Relaxed crystal structures

NaZnGe (P4/nmm), relaxed in PBEsol:
{"group": "P4/nmm", "origin": 2, "cell": {"a": 4.011, "c": 7.442}, "sites": [["Na", "2c", 0.25, 0.25, 0.3578], ["Zn", "2a", 0.75, 0.25, 0], ["Ge", "2c", 0.25, 0.25, 0.7816]]}
